Relaxed structures: monolayer BiOCl on W(111)

The learned potential PET-MAD placed the sheet on the contact. DFT then relaxed the sheet and the contact's outer planes.

The sheet on a slab of the contact (Bi16Cl16O16W63), relaxed in r2SCAN+rVV10:
111
Lattice="-7.7029 0 0 -3.8515 -15.4059 0 0 0 28.8387" pbc="T T F"
W -10.271 -13.205 7.068
W -6.419 -11.004 7.068
W -2.568 -8.803 7.068
W -6.419 -6.603 7.068
W -2.568 -4.402 7.068
W -6.419 -2.201 7.068
W -2.568 0 7.068
W -5.135 -13.205 7.812
W -8.987 -11.004 7.812
W -5.135 -8.803 7.812
W -8.987 -6.603 7.812
W -5.135 -4.402 7.812
W -1.284 -2.201 7.812
W -5.135 0 7.812
W -7.703 -13.205 8.583
W -3.852 -11.004 8.583
W -7.703 -8.803 8.583
W -3.852 -6.603 8.583
W -7.703 -4.402 8.583
W -3.852 -2.201 8.583
W 0 0 8.583
W -10.271 -13.205 9.582
W -6.419 -11.004 9.582
W -2.568 -8.803 9.582
W -6.419 -6.603 9.582
W -2.568 -4.402 9.582
W -6.419 -2.201 9.582
W -2.568 0 9.582
W -5.135 -13.205 10.5
W -8.987 -11.004 10.5
W -5.135 -8.803 10.5
W -8.987 -6.603 10.5
W -5.135 -4.402 10.5
W -1.284 -2.201 10.5
W -5.135 0 10.5
W -7.703 -13.205 11.414
W -3.852 -11.004 11.414
W -7.703 -8.803 11.414
W -3.852 -6.603 11.414
W -7.703 -4.402 11.414
W -3.852 -2.201 11.414
W 0 0 11.414
W -10.271 -13.205 12.395
W -6.419 -11.004 12.395
W -2.568 -8.803 12.395
W -6.419 -6.603 12.395
W -2.568 -4.402 12.395
W -6.419 -2.201 12.395
W -2.568 0 12.395
W -5.143 -13.185 13.22
W -8.994 -11.024 13.22
W -5.141 -8.789 13.219
W -8.988 -6.61 13.224
W -5.146 -4.401 13.218
W -1.285 -2.193 13.225
W -5.141 -0.014 13.218
W -11.518 -15.379 14.006
W -7.694 -13.217 14
W -3.842 -10.993 14
W -7.668 -8.83 14.006
W -3.871 -6.601 13.999
W -7.645 -4.404 14.046
W -3.871 -2.202 13.999
Cl -7.616 -6.123 16.232
Cl -7.615 -2.671 16.241
Cl -3.716 -14.209 16.306
Cl -7.569 -10.004 16.304
Cl -7.562 -14.034 16.381
Cl -3.71 -10.18 16.381
Cl -3.696 -6.286 16.447
Cl -3.696 -2.514 16.447
Bi -9.494 -12.096 17.699
Bi -5.642 -12.117 17.699
Bi -5.657 -8.232 17.741
Bi -9.488 -8.219 17.793
Bi -5.68 -4.401 17.803
Bi -5.658 -0.573 17.751
Bi -1.785 -0.585 17.798
Bi -1.773 -4.401 17.863
O -7.567 -12.094 18.941
O -3.715 -12.118 18.941
O -5.649 -10.17 18.948
O -9.5 -14.04 18.953
O -5.639 -14.044 18.964
O -9.491 -10.166 18.96
O -7.566 -8.223 19.004
O -3.719 -8.24 19.008
O -5.657 -6.321 19.047
O -7.567 -0.582 19.01
O -3.718 -0.565 19.015
O -1.786 -6.326 19.073
O -7.567 -4.402 19.088
O -3.723 -4.402 19.09
O -5.657 -2.484 19.053
O -1.786 -2.478 19.077
Bi -7.573 -14.035 20.245
Bi -7.562 -10.197 20.246
Bi -3.722 -10.174 20.241
Bi -3.711 -14.012 20.251
Bi -7.559 -6.344 20.347
Bi -3.732 -6.325 20.33
Bi -3.731 -2.481 20.335
Bi -7.559 -2.463 20.352
Cl -9.495 -12.107 21.618
Cl -5.643 -12.102 21.618
Cl -9.497 -8.302 21.663
Cl -5.642 -8.297 21.671
Cl -5.643 -4.405 21.732
Cl -1.797 -4.404 21.719
Cl -5.642 -0.508 21.676
Cl -1.795 -0.503 21.668

The sheet on a slab of the contact (Bi16Cl16O16W70), relaxed in r2SCAN+rVV10:
118
Lattice="-7.7029 0 0 -3.8515 -15.4059 0 0 0 29.8103" pbc="T T F"
W -7.703 -13.205 7.106
W -3.852 -11.004 7.106
W -7.703 -8.803 7.106
W -3.852 -6.603 7.106
W -7.703 -4.402 7.106
W -3.852 -2.201 7.106
W 0 0 7.106
W -10.271 -13.205 7.842
W -6.419 -11.004 7.842
W -2.568 -8.803 7.842
W -6.419 -6.603 7.842
W -2.568 -4.402 7.842
W -6.419 -2.201 7.842
W -2.568 0 7.842
W -5.135 -13.205 8.548
W -8.987 -11.004 8.548
W -5.135 -8.803 8.548
W -8.987 -6.603 8.548
W -5.135 -4.402 8.548
W -1.284 -2.201 8.548
W -5.135 0 8.548
W -7.703 -13.205 9.624
W -3.852 -11.004 9.624
W -7.703 -8.803 9.624
W -3.852 -6.603 9.624
W -7.703 -4.402 9.624
W -3.852 -2.201 9.624
W 0 0 9.624
W -10.271 -13.205 10.489
W -6.419 -11.004 10.489
W -2.568 -8.803 10.489
W -6.419 -6.603 10.489
W -2.568 -4.402 10.489
W -6.419 -2.201 10.489
W -2.568 0 10.489
W -5.135 -13.205 11.485
W -8.987 -11.004 11.485
W -5.135 -8.803 11.485
W -8.987 -6.603 11.485
W -5.135 -4.402 11.485
W -1.284 -2.201 11.485
W -5.135 0 11.485
W -7.703 -13.205 12.342
W -3.852 -11.004 12.342
W -7.703 -8.803 12.342
W -3.852 -6.603 12.342
W -7.703 -4.402 12.342
W -3.852 -2.201 12.342
W 0 0 12.342
W -10.271 -13.205 13.389
W -6.419 -11.004 13.389
W -2.568 -8.803 13.389
W -6.419 -6.603 13.389
W -2.568 -4.402 13.389
W -6.419 -2.201 13.389
W -2.568 0 13.389
W -5.134 -0.007 14.15
W -5.14 -13.192 14.152
W -8.989 -11.019 14.151
W -5.136 -8.79 14.151
W -8.989 -6.609 14.154
W -5.136 -4.398 14.15
W -1.286 -2.199 14.161
W -11.497 -15.386 14.94
W -7.705 -13.208 14.926
W -3.832 -10.994 14.924
W -7.671 -8.82 14.926
W -3.867 -6.601 14.927
W -3.896 -2.201 14.93
W -7.638 -4.407 14.96
Cl -3.763 -14.065 17.221
Cl -7.634 -5.932 17.204
Cl -7.683 -2.39 17.171
Cl -7.574 -13.892 17.344
Cl -3.735 -10.043 17.29
Cl -7.595 -9.889 17.265
Cl -3.715 -6.098 17.37
Cl -3.701 -2.317 17.398
Bi -9.523 -11.93 18.657
Bi -5.666 -11.944 18.674
Bi -5.677 -8.059 18.677
Bi -9.517 -8.046 18.71
Bi -5.691 -0.393 18.727
Bi -5.699 -4.213 18.753
Bi -1.802 -4.209 18.799
Bi -1.807 -0.4 18.774
O -9.529 -13.866 19.923
O -5.664 -13.863 19.946
O -7.595 -11.925 19.902
O -3.74 -11.946 19.901
O -9.519 -9.993 19.897
O -5.67 -9.999 19.89
O -3.746 -8.066 19.929
O -7.59 -8.048 19.928
O -5.68 -6.137 19.963
O -1.812 -6.144 19.994
O -7.589 -4.212 20.022
O -3.754 -4.216 20.021
O -5.683 -2.3 20.01
O -1.813 -2.299 20.042
O -7.59 -0.396 19.988
O -3.75 -0.385 19.988
Bi -7.601 -13.853 21.217
Bi -3.737 -13.834 21.228
Bi -7.591 -10.012 21.185
Bi -3.744 -9.993 21.183
Bi -7.588 -6.167 21.268
Bi -3.753 -6.147 21.254
Bi -7.587 -2.292 21.311
Bi -3.757 -2.299 21.293
Cl -9.519 -11.912 22.575
Cl -5.668 -11.908 22.573
Cl -9.521 -8.111 22.593
Cl -5.668 -8.107 22.597
Cl -5.669 -0.335 22.644
Cl -1.82 -0.331 22.634
Cl -5.669 -4.241 22.668
Cl -1.822 -4.244 22.655
